Relaxed surfaces of HoGa2 (P6/mmm)

Miller indices refer to the conventional cell with roughly a = 4.2 Å, c = 4.0 Å. A slab's termination, or an adsorbate's site, needn't be the most stable one. Unless it was free, the lattice is the bulk crystal's, which may come from another functional.

A (10-11) slab (6 Ga and 3 Ho atoms), relaxed in RPBE with the first 5 atoms held:
9
Lattice="4.2487 0 0 2.1243 5.5255 0 0 0 21.745" pbc="T T F"
Ga 2.124 1.03 6.482
Ho 4.249 3.062 6.963
Ga 2.124 5.367 7.135
Ga 2.124 3.796 9.165
Ho 2.124 0.625 9.623
Ga 4.249 2.951 10.16
Ga 4.249 1.373 12.164
Ho 2.124 3.683 12.308
Ga 2.124 0.183 12.782

A (10-11) slab with H added as an adsorbate (12 Ga, 1 H and 6 Ho atoms), relaxed in RPBE with the first 10 atoms held:
19
Lattice="2.1243 5.5255 0 -6.373 5.5255 0 0 0 21.745" pbc="T T F"
Ga -4.249 6.555 6.482
Ga 0 6.555 6.482
Ho 0 3.062 6.963
Ho -2.124 8.587 6.963
Ga -2.124 5.367 7.135
Ga -4.249 10.893 7.135
Ga -2.124 3.796 9.165
Ga -4.249 9.322 9.165
Ho -4.249 6.151 9.623
Ho 0 6.151 9.623
Ga 0.006 2.975 10.212
Ga -2.135 8.454 10.151
Ga -2.025 6.957 12.221
Ga -0.116 1.507 12.282
Ho -2.237 3.801 12.287
Ho -4.137 9.304 12.312
Ga -4.274 6.017 12.601
Ga 0.008 5.616 12.837
H -4.245 4.483 13.447

A (10-11) slab with H added as an adsorbate (12 Ga, 1 H and 6 Ho atoms), relaxed in RPBE with the first 10 atoms held:
19
Lattice="2.1243 5.5255 0 -6.373 5.5255 0 0 0 21.745" pbc="T T F"
Ga -4.249 6.555 6.482
Ga 0 6.555 6.482
Ho 0 3.062 6.963
Ho -2.124 8.587 6.963
Ga -2.124 5.367 7.135
Ga -4.249 10.893 7.135
Ga -2.124 3.796 9.165
Ga -4.249 9.322 9.165
Ho -4.249 6.151 9.623
Ho 0 6.151 9.623
Ga -0.003 2.902 10.086
Ga -2.126 8.502 10.233
Ga 0.037 1.123 12.033
Ga -2.166 6.768 12.136
Ho -2.014 3.482 12.334
Ho -4.351 9.053 12.31
Ga -4.208 5.377 12.742
Ga -0.048 5.602 12.733
H 0.045 2.539 13.099

A (10-11) slab (12 Ga and 6 Ho atoms), relaxed in RPBE with the first 10 atoms held:
18
Lattice="2.1243 5.5255 0 -6.373 5.5255 0 0 0 21.745" pbc="T T F"
Ga -4.249 6.555 6.482
Ga 0 6.555 6.482
Ho 0 3.062 6.963
Ho -2.124 8.587 6.963
Ga -2.124 5.367 7.135
Ga -4.249 10.893 7.135
Ga -2.124 3.796 9.165
Ga -4.249 9.322 9.165
Ho -4.249 6.151 9.623
Ho 0 6.151 9.623
Ga -0.005 2.947 10.166
Ga -2.129 8.47 10.166
Ga -0.002 1.4 12.214
Ga -2.13 6.933 12.224
Ho -2.123 3.681 12.31
Ho -4.254 9.208 12.312
Ga -4.252 5.704 12.762
Ga -0.005 5.709 12.76
